Relaxed structures from a DFT study of the etch step (*Si)2CCl2 + HCl(g) → (*Si)CHCl2 + *SiCl (HCl breaking the C-Si back bond; once the site has reacted with 1 Cl2; C in place of the reacting Si atom) on Si(100)-(2×1), with one Cl on each dimer atom

They can include metastable forms, forms that only their symmetry keeps from distorting, and reference structures, such as a clean host or a free molecule. Many lattices were held, and may come from another functional. Learned potentials proposed many of the starting structures, and made any amorphous part.

A slab (1 C, 11 Cl, 17 H and 55 Si atoms), relaxed in r2SCAN+rVV10 with the first 32 atoms held:
84
Lattice="10.8715 0 0 0 10.8715 0 0 0 27.5" pbc="T T F"
H 0.805 0.805 6.004
H 6.24 0.804 6
H 1.913 1.913 6.004
H 7.35 1.914 6
H 3.523 3.523 6.004
H 8.958 3.522 6
H 4.63 4.63 6.004
H 10.068 4.632 6
H 0.804 6.24 6
H 6.241 6.241 6.004
H 1.914 7.35 6
H 7.348 7.348 6.004
H 3.522 8.958 6
H 8.959 8.959 6.004
H 4.632 10.068 6
H 10.066 10.066 6.004
Si 0 0 6.927
Si 5.436 0 6.927
Si 2.718 2.718 6.927
Si 8.154 2.718 6.927
Si 0 5.436 6.927
Si 5.436 5.436 6.927
Si 2.718 8.154 6.927
Si 8.154 8.154 6.927
Si 4.077 1.359 8.286
Si 9.513 1.359 8.286
Si 1.359 4.077 8.286
Si 6.795 4.077 8.286
Si 4.077 6.795 8.286
Si 9.513 6.795 8.286
Si 1.359 9.513 8.286
Si 6.795 9.513 8.286
Si 8.128 0.023 9.641
Si 5.475 2.678 9.626
Si 10.86 2.736 9.638
Si 8.157 5.424 9.649
Si 2.696 5.465 9.641
Si 0.001 8.154 9.626
Si 2.742 10.861 9.641
Si 5.423 8.148 9.663
Si 1.377 1.378 10.939
Si 4.101 4.062 10.88
Si 9.496 9.518 10.93
Si 9.514 4.083 11.042
Si 6.764 6.745 10.999
Si 1.338 6.829 11.037
Si 6.791 1.348 11.083
Si 4.092 9.527 11.057
Si 0.013 0.009 12.232
Si 2.758 2.768 12.243
Si 5.423 5.291 12.337
Si 8.123 8.164 12.256
Si 8.185 2.716 12.438
Si 10.837 5.481 12.416
Si 2.702 8.187 12.419
Si 5.423 0.001 12.493
Si 1.508 4.187 13.621
Si 3.992 6.629 13.632
Si 9.635 1.35 13.691
Si 9.408 6.86 13.712
Si 1.284 9.587 13.722
Si 3.972 1.446 13.751
Si 6.78 3.985 13.845
Si 6.839 9.435 13.77
C 2.705 5.452 14.535
Si 2.154 0.547 14.937
Si 0.563 2.378 14.895
Si 7.626 5.908 14.949
Si 5.826 7.559 14.909
Si 10.345 8.662 14.904
Si 8.733 10.404 14.925
Si 5.505 2.459 15.246
Cl 1.647 6.495 15.549
Cl 3.683 4.536 15.736
Cl 5.89 0.488 15.895
Cl 0.084 2.958 16.808
Cl 2.556 0.08 16.904
Cl 8.763 0.081 16.92
Cl 8.208 5.594 16.895
Cl 5.337 8.02 16.861
Cl 10.678 8.298 16.914
Cl 5.659 3.188 17.193
H 2.732 8.005 18.032
Cl 2.577 7.648 19.251

A slab (1 C, 11 Cl, 17 H and 55 Si atoms), relaxed in r2SCAN+rVV10 with the first 32 atoms held:
84
Lattice="10.8715 0 0 0 10.8715 0 0 0 27.5" pbc="T T F"
H 0.805 0.805 6.004
H 6.24 0.804 6
H 1.913 1.913 6.004
H 7.35 1.914 6
H 3.523 3.523 6.004
H 8.958 3.522 6
H 4.63 4.63 6.004
H 10.068 4.632 6
H 0.804 6.24 6
H 6.241 6.241 6.004
H 1.914 7.35 6
H 7.348 7.348 6.004
H 3.522 8.958 6
H 8.959 8.959 6.004
H 4.632 10.068 6
H 10.066 10.066 6.004
Si 0 0 6.927
Si 5.436 0 6.927
Si 2.718 2.718 6.927
Si 8.154 2.718 6.927
Si 0 5.436 6.927
Si 5.436 5.436 6.927
Si 2.718 8.154 6.927
Si 8.154 8.154 6.927
Si 4.077 1.359 8.286
Si 9.513 1.359 8.286
Si 1.359 4.077 8.286
Si 6.795 4.077 8.286
Si 4.077 6.795 8.286
Si 9.513 6.795 8.286
Si 1.359 9.513 8.286
Si 6.795 9.513 8.286
Si 8.132 0.028 9.64
Si 5.433 2.708 9.647
Si 2.681 5.448 9.643
Si 8.2 5.395 9.62
Si 0.021 8.111 9.634
Si 5.424 8.171 9.616
Si 2.719 0.032 9.666
Si 0.004 2.725 9.662
Si 6.844 6.803 10.861
Si 9.536 9.516 10.892
Si 4.031 4.068 10.95
Si 4.083 9.523 11.011
Si 1.401 1.443 11.051
Si 6.796 1.39 11.059
Si 9.497 4.032 11.066
Si 1.297 6.72 11.082
Si 5.479 5.429 12.126
Si 8.175 8.159 12.208
Si 0.009 10.86 12.236
Si 2.682 8.155 12.332
Si 5.436 0.019 12.404
Si 8.149 2.71 12.51
Si 2.73 2.857 12.499
Si 10.79 5.347 12.525
Si 4.286 6.904 13.437
Si 6.92 9.532 13.628
Si 9.534 1.176 13.743
Si 6.693 4.205 13.704
Si 9.368 6.817 13.729
Si 1.331 9.526 13.651
Si 4.067 1.377 13.765
Si 1.15 3.938 14.043
Si 5.899 7.845 14.777
Si 2.279 0.375 14.93
Cl 3.595 5.597 14.891
Si 7.46 6.068 14.925
Si 10.448 8.562 14.851
Si 8.725 10.197 14.94
Si 0.444 1.911 15.02
Si 5.481 2.729 15.082
H 1.103 6.109 15.459
C 0.967 5.048 15.658
Cl 7.112 1.787 15.922
Cl 10.096 4.839 15.998
Cl 5.12 8.308 16.615
Cl 4.513 3.263 16.794
Cl 0.21 8.122 16.768
Cl 2.789 10.767 16.858
Cl 10.771 1.841 17.01
Cl 7.416 5.662 16.955
Cl 8.316 10.069 16.965
Cl 1.792 4.719 17.182

A slab (1 C, 11 Cl, 17 H and 55 Si atoms), relaxed in r2SCAN+rVV10 with the first 32 atoms held:
84
Lattice="10.8715 0 0 0 10.8715 0 0 0 27.5" pbc="T T F"
H 0.805 0.805 6.004
H 6.24 0.804 6
H 1.913 1.913 6.004
H 7.35 1.914 6
H 3.523 3.523 6.004
H 8.958 3.522 6
H 4.63 4.63 6.004
H 10.068 4.632 6
H 0.804 6.24 6
H 6.241 6.241 6.004
H 1.914 7.35 6
H 7.348 7.348 6.004
H 3.522 8.958 6
H 8.959 8.959 6.004
H 4.632 10.068 6
H 10.066 10.066 6.004
Si 0 0 6.927
Si 5.436 0 6.927
Si 2.718 2.718 6.927
Si 8.154 2.718 6.927
Si 0 5.436 6.927
Si 5.436 5.436 6.927
Si 2.718 8.154 6.927
Si 8.154 8.154 6.927
Si 4.077 1.359 8.286
Si 9.513 1.359 8.286
Si 1.359 4.077 8.286
Si 6.795 4.077 8.286
Si 4.077 6.795 8.286
Si 9.513 6.795 8.286
Si 1.359 9.513 8.286
Si 6.795 9.513 8.286
Si 5.478 2.675 9.632
Si 10.858 2.733 9.645
Si 8.167 5.41 9.643
Si 2.69 5.463 9.637
Si -0.001 8.154 9.628
Si 5.421 8.168 9.645
Si 2.743 10.86 9.643
Si 8.128 0.025 9.652
Si 1.377 1.371 10.943
Si 4.092 4.059 10.872
Si 6.782 6.775 10.941
Si 9.504 9.521 10.94
Si 1.332 6.822 11.037
Si 6.799 1.356 11.105
Si 9.492 4.052 11.062
Si 4.101 9.533 11.061
Si 2.776 2.74 12.247
Si 5.412 5.377 12.245
Si 8.141 8.139 12.249
Si 0.012 0.012 12.251
Si 10.834 5.451 12.405
Si 2.7 8.193 12.404
Si 8.162 2.708 12.512
Si 5.444 10.864 12.508
Si 1.507 4.155 13.604
Si 3.996 6.647 13.6
Si 9.437 6.841 13.717
Si 1.31 9.589 13.718
Si 9.629 1.296 13.761
Si 4.009 1.433 13.766
Si 6.714 4.14 13.764
Si 6.856 9.396 13.756
C 2.709 5.446 14.472
Si 2.196 0.535 14.947
Si 0.576 2.344 14.916
Si 7.609 5.96 14.933
Si 5.805 7.582 14.909
Si 10.419 8.604 14.91
Si 8.756 10.264 14.97
Si 5.392 2.756 15.171
Cl 6.852 1.307 15.408
Cl 1.662 6.492 15.483
Cl 3.624 4.535 15.735
Cl 0.076 2.873 16.84
Cl 5.284 8.065 16.841
Cl 2.685 0.048 16.884
Cl 8.092 5.473 16.885
Cl 10.803 8.213 16.91
Cl 8.557 10.439 17.028
Cl 5.211 2.94 17.255
H 6.149 5.727 18.629
Cl 5.54 5.705 19.757

A slab (1 C, 11 Cl, 17 H and 55 Si atoms), relaxed in r2SCAN+rVV10 with the first 32 atoms held:
84
Lattice="10.8715 0 0 0 10.8715 0 0 0 27.5" pbc="T T F"
H 0.805 0.805 6.004
H 6.24 0.804 6
H 1.913 1.913 6.004
H 7.35 1.914 6
H 3.523 3.523 6.004
H 8.958 3.522 6
H 4.63 4.63 6.004
H 10.068 4.632 6
H 0.804 6.24 6
H 6.241 6.241 6.004
H 1.914 7.35 6
H 7.348 7.348 6.004
H 3.522 8.958 6
H 8.959 8.959 6.004
H 4.632 10.068 6
H 10.066 10.066 6.004
Si 0 0 6.927
Si 5.436 0 6.927
Si 2.718 2.718 6.927
Si 8.154 2.718 6.927
Si 0 5.436 6.927
Si 5.436 5.436 6.927
Si 2.718 8.154 6.927
Si 8.154 8.154 6.927
Si 4.077 1.359 8.286
Si 9.513 1.359 8.286
Si 1.359 4.077 8.286
Si 6.795 4.077 8.286
Si 4.077 6.795 8.286
Si 9.513 6.795 8.286
Si 1.359 9.513 8.286
Si 6.795 9.513 8.286
Si 8.131 0.025 9.642
Si 5.476 2.678 9.626
Si 8.166 5.41 9.641
Si 2.687 5.458 9.641
Si -0.001 8.153 9.627
Si 5.418 8.166 9.638
Si 2.729 10.869 9.648
Si 0.006 2.731 9.663
Si 4.09 4.05 10.878
Si 6.78 6.777 10.935
Si 9.508 9.529 10.933
Si 1.409 1.388 11
Si 1.323 6.816 11.038
Si 4.07 9.513 11.04
Si 6.807 1.363 11.084
Si 9.498 4.06 11.059
Si 5.39 5.394 12.234
Si 8.149 8.136 12.234
Si 10.863 0.031 12.26
Si 2.863 2.728 12.336
Si 10.837 5.45 12.42
Si 2.671 8.193 12.412
Si 5.439 10.841 12.438
Si 8.155 2.727 12.497
Si 1.524 4.16 13.626
Si 3.968 6.645 13.604
Si 6.707 4.18 13.747
Si 9.44 6.865 13.729
Si 6.808 9.391 13.689
Si 1.295 9.617 13.716
Si 9.596 1.315 13.778
Si 4.167 1.373 13.846
C 2.703 5.453 14.517
Si 0.597 2.335 14.92
Si 7.604 5.994 14.939
Si 5.777 7.586 14.878
Si 10.369 8.673 14.911
Si 8.628 10.287 14.928
Si 2.245 0.53 14.954
Si 5.69 2.652 15.245
Cl 1.667 6.512 15.531
Cl 3.623 4.476 15.716
Cl 7.656 2.248 15.894
Cl 5.197 8.088 16.801
Cl 0.148 2.848 16.863
Cl 8.042 5.59 16.906
Cl 10.74 8.334 16.918
Cl 8.079 10.254 16.923
Cl 2.569 10.819 16.9
Cl 4.962 2.522 17.195
H 3.581 6.627 18.153
Cl 2.854 6.025 19.022

A slab (1 C, 11 Cl, 17 H and 55 Si atoms), relaxed in r2SCAN+rVV10 with the first 32 atoms held:
84
Lattice="10.8715 0 0 0 10.8715 0 0 0 27.5" pbc="T T F"
H 0.805 0.805 6.004
H 6.24 0.804 6
H 1.913 1.913 6.004
H 7.35 1.914 6
H 3.523 3.523 6.004
H 8.958 3.522 6
H 4.63 4.63 6.004
H 10.068 4.632 6
H 0.804 6.24 6
H 6.241 6.241 6.004
H 1.914 7.35 6
H 7.348 7.348 6.004
H 3.522 8.958 6
H 8.959 8.959 6.004
H 4.632 10.068 6
H 10.066 10.066 6.004
Si 0 0 6.927
Si 5.436 0 6.927
Si 2.718 2.718 6.927
Si 8.154 2.718 6.927
Si 0 5.436 6.927
Si 5.436 5.436 6.927
Si 2.718 8.154 6.927
Si 8.154 8.154 6.927
Si 4.077 1.359 8.286
Si 9.513 1.359 8.286
Si 1.359 4.077 8.286
Si 6.795 4.077 8.286
Si 4.077 6.795 8.286
Si 9.513 6.795 8.286
Si 1.359 9.513 8.286
Si 6.795 9.513 8.286
Si 5.479 2.674 9.631
Si 10.858 2.733 9.645
Si 8.166 5.41 9.642
Si 2.69 5.463 9.636
Si 5.421 8.167 9.644
Si 10.87 8.155 9.628
Si 2.743 10.86 9.642
Si 8.128 0.025 9.652
Si 1.377 1.369 10.943
Si 4.094 4.06 10.871
Si 6.784 6.776 10.941
Si 9.502 9.521 10.941
Si 1.331 6.823 11.035
Si 6.8 1.355 11.105
Si 9.491 4.051 11.061
Si 4.101 9.534 11.06
Si 2.778 2.738 12.243
Si 5.415 5.377 12.243
Si 0.011 0.013 12.252
Si 8.139 8.14 12.253
Si 10.831 5.453 12.402
Si 2.7 8.194 12.402
Si 8.161 2.708 12.512
Si 5.446 10.863 12.509
Si 1.505 4.154 13.593
Si 3.997 6.648 13.595
Si 9.433 6.84 13.718
Si 1.31 9.589 13.718
Si 9.628 1.297 13.764
Si 4.011 1.431 13.765
Si 6.716 4.143 13.765
Si 6.852 9.394 13.762
C 2.708 5.443 14.456
Si 2.196 0.537 14.944
Si 0.578 2.347 14.912
Si 7.612 5.957 14.944
Si 5.802 7.576 14.916
Si 10.42 8.602 14.909
Si 8.755 10.262 14.97
Si 5.391 2.759 15.169
Cl 6.859 1.319 15.424
Cl 1.666 6.485 15.476
Cl 3.625 4.523 15.711
Cl 0.092 2.886 16.839
Cl 5.265 8.058 16.843
Cl 2.681 0.054 16.885
Cl 8.093 5.472 16.885
Cl 10.815 8.209 16.91
Cl 8.563 10.437 17.032
Cl 5.192 2.939 17.259
Cl 2.599 5.836 18.919
H 2.897 4.966 19.808

A slab (1 C, 11 Cl, 17 H and 55 Si atoms), relaxed in r2SCAN+rVV10 with the first 32 atoms held:
84
Lattice="10.8715 0 0 0 10.8715 0 0 0 27.5" pbc="T T F"
H 0.805 0.805 6.004
H 6.24 0.804 6
H 1.913 1.913 6.004
H 7.35 1.914 6
H 3.523 3.523 6.004
H 8.958 3.522 6
H 4.63 4.63 6.004
H 10.068 4.632 6
H 0.804 6.24 6
H 6.241 6.241 6.004
H 1.914 7.35 6
H 7.348 7.348 6.004
H 3.522 8.958 6
H 8.959 8.959 6.004
H 4.632 10.068 6
H 10.066 10.066 6.004
Si 0 0 6.927
Si 5.436 0 6.927
Si 2.718 2.718 6.927
Si 8.154 2.718 6.927
Si 0 5.436 6.927
Si 5.436 5.436 6.927
Si 2.718 8.154 6.927
Si 8.154 8.154 6.927
Si 4.077 1.359 8.286
Si 9.513 1.359 8.286
Si 1.359 4.077 8.286
Si 6.795 4.077 8.286
Si 4.077 6.795 8.286
Si 9.513 6.795 8.286
Si 1.359 9.513 8.286
Si 6.795 9.513 8.286
Si 8.131 0.025 9.641
Si 5.476 2.679 9.625
Si 8.166 5.411 9.642
Si 2.688 5.457 9.641
Si 0 8.152 9.627
Si 5.418 8.165 9.638
Si 2.729 10.869 9.648
Si 0.006 2.731 9.664
Si 4.09 4.05 10.879
Si 6.778 6.776 10.936
Si 9.508 9.529 10.931
Si 1.409 1.389 11
Si 1.324 6.815 11.038
Si 4.07 9.511 11.04
Si 6.808 1.364 11.082
Si 9.499 4.06 11.06
Si 5.387 5.395 12.237
Si 8.148 8.137 12.231
Si 10.861 0.031 12.258
Si 2.863 2.728 12.338
Si 10.841 5.448 12.422
Si 2.673 8.189 12.414
Si 5.44 10.84 12.433
Si 8.154 2.729 12.497
Si 1.53 4.161 13.635
Si 3.973 6.649 13.614
Si 6.707 4.183 13.748
Si 9.438 6.863 13.724
Si 6.808 9.392 13.685
Si 1.294 9.616 13.713
Si 9.595 1.317 13.777
Si 4.17 1.369 13.843
C 2.709 5.455 14.531
Si 2.245 0.527 14.95
Si 0.598 2.333 14.922
Si 7.604 5.998 14.939
Si 5.78 7.595 14.887
Si 10.361 8.677 14.898
Si 8.623 10.293 14.925
Si 5.69 2.65 15.241
Cl 1.659 6.508 15.541
Cl 3.627 4.484 15.736
Cl 7.658 2.261 15.897
Cl 5.204 8.069 16.801
Cl 0.143 2.831 16.867
Cl 8.049 5.593 16.904
Cl 10.708 8.333 16.917
Cl 8.079 10.261 16.92
Cl 2.566 10.804 16.899
Cl 4.953 2.487 17.186
H 2.232 8.114 18.14
Cl 2.586 7.565 19.243

A slab (1 C, 11 Cl, 17 H and 55 Si atoms), relaxed in r2SCAN+rVV10 with the first 32 atoms held:
84
Lattice="10.8715 0 0 0 10.8715 0 0 0 27.5" pbc="T T F"
H 0.805 0.805 6.004
H 6.24 0.804 6
H 1.913 1.913 6.004
H 7.35 1.914 6
H 3.523 3.523 6.004
H 8.958 3.522 6
H 4.63 4.63 6.004
H 10.068 4.632 6
H 0.804 6.24 6
H 6.241 6.241 6.004
H 1.914 7.35 6
H 7.348 7.348 6.004
H 3.522 8.958 6
H 8.959 8.959 6.004
H 4.632 10.068 6
H 10.066 10.066 6.004
Si 0 0 6.927
Si 5.436 0 6.927
Si 2.718 2.718 6.927
Si 8.154 2.718 6.927
Si 0 5.436 6.927
Si 5.436 5.436 6.927
Si 2.718 8.154 6.927
Si 8.154 8.154 6.927
Si 4.077 1.359 8.286
Si 9.513 1.359 8.286
Si 1.359 4.077 8.286
Si 6.795 4.077 8.286
Si 4.077 6.795 8.286
Si 9.513 6.795 8.286
Si 1.359 9.513 8.286
Si 6.795 9.513 8.286
Si 8.132 0.028 9.64
Si 5.434 2.708 9.648
Si 2.681 5.449 9.642
Si 8.199 5.395 9.621
Si 0.021 8.11 9.634
Si 5.424 8.171 9.616
Si 2.719 0.032 9.666
Si 0.002 2.726 9.662
Si 4.033 4.071 10.95
Si 6.844 6.805 10.862
Si 9.536 9.516 10.892
Si 1.4 1.444 11.047
Si 4.085 9.524 11.011
Si 6.796 1.389 11.06
Si 9.494 4.03 11.067
Si 1.297 6.72 11.082
Si 5.481 5.43 12.128
Si 8.175 8.161 12.21
Si 0.009 10.862 12.233
Si 2.683 8.155 12.33
Si 5.437 0.018 12.407
Si 8.148 2.708 12.513
Si 2.726 2.86 12.493
Si 10.788 5.348 12.524
Si 4.286 6.905 13.438
Si 1.329 9.525 13.645
Si 6.921 9.532 13.635
Si 9.536 1.175 13.744
Si 6.691 4.201 13.707
Si 9.364 6.815 13.73
Si 4.058 1.378 13.757
Si 1.15 3.941 14.041
Si 5.898 7.842 14.782
Si 10.448 8.56 14.847
Si 2.277 0.373 14.925
Cl 3.592 5.599 14.89
Si 7.457 6.065 14.928
Si 8.729 10.197 14.945
Si 0.447 1.913 15.018
Si 5.468 2.725 15.076
H 1.097 6.115 15.447
C 0.965 5.055 15.655
Cl 7.078 1.748 15.913
Cl 10.095 4.841 15.997
Cl 5.129 8.302 16.625
Cl 4.507 3.269 16.789
Cl 0.22 8.124 16.762
Cl 2.793 10.762 16.85
Cl 10.788 1.851 17.012
Cl 7.414 5.659 16.958
Cl 8.341 10.081 16.975
Cl 1.79 4.742 17.181

A slab (1 C, 11 Cl, 17 H and 55 Si atoms), relaxed in r2SCAN+rVV10 with the first 32 atoms held:
84
Lattice="10.8715 0 0 0 10.8715 0 0 0 27.5" pbc="T T F"
H 0.805 0.805 6.004
H 6.24 0.804 6
H 1.913 1.913 6.004
H 7.35 1.914 6
H 3.523 3.523 6.004
H 8.958 3.522 6
H 4.63 4.63 6.004
H 10.068 4.632 6
H 0.804 6.24 6
H 6.241 6.241 6.004
H 7.348 7.348 6.004
H 1.914 7.35 6
H 3.522 8.958 6
H 8.959 8.959 6.004
H 4.632 10.068 6
H 10.066 10.066 6.004
Si 0 0 6.927
Si 5.436 0 6.927
Si 2.718 2.718 6.927
Si 8.154 2.718 6.927
Si 0 5.436 6.927
Si 5.436 5.436 6.927
Si 2.718 8.154 6.927
Si 8.154 8.154 6.927
Si 4.077 1.359 8.286
Si 9.513 1.359 8.286
Si 1.359 4.077 8.286
Si 6.795 4.077 8.286
Si 4.077 6.795 8.286
Si 9.513 6.795 8.286
Si 1.359 9.513 8.286
Si 6.795 9.513 8.286
Si 8.126 0.021 9.639
Si 5.446 2.72 9.648
Si 10.856 2.729 9.616
Si 2.705 5.472 9.643
Si 0.044 8.131 9.634
Si 2.759 10.827 9.622
Si 8.121 5.435 9.666
Si 5.429 8.151 9.662
Si 1.35 1.31 10.866
Si 9.51 9.488 10.891
Si 4.083 4.12 10.95
Si 9.502 4.068 11.009
Si 6.709 6.753 11.05
Si 6.765 1.357 11.06
Si 1.434 6.856 11.082
Si 4.123 9.53 11.068
Si 2.725 2.675 12.133
Si 8.164 8.145 12.235
Si 10.865 10.848 12.21
Si 10.869 5.47 12.329
Si 8.137 2.715 12.404
Si 5.446 0.006 12.513
Si 5.295 5.424 12.496
Si 2.807 8.235 12.526
Si 1.246 3.871 13.441
Si 9.492 1.231 13.632
Si 9.501 6.824 13.645
Si 3.951 1.462 13.711
Si 6.978 9.49 13.747
Si 1.338 9.659 13.731
Si 6.779 4.09 13.758
Si 4.215 7 14.044
Si 0.307 2.255 14.78
Si 10.465 8.575 14.849
Si 2.085 0.696 14.93
Cl 2.537 4.573 14.9
Si 7.782 5.874 14.924
Si 8.829 10.296 14.945
Si 6.244 7.704 15.019
Si 5.431 2.681 15.079
H 2.043 7.075 15.45
C 3.104 7.198 15.658
Cl 6.394 1.068 15.928
Cl 3.332 8.94 15.991
Cl 10.711 3.026 16.62
Cl 4.888 3.665 16.779
Cl 0.034 7.937 16.764
Cl 8.26 5.358 16.851
Cl 2.485 0.741 16.961
Cl 6.316 8.233 17.014
Cl 8.953 10.69 16.973
Cl 3.406 6.376 17.189
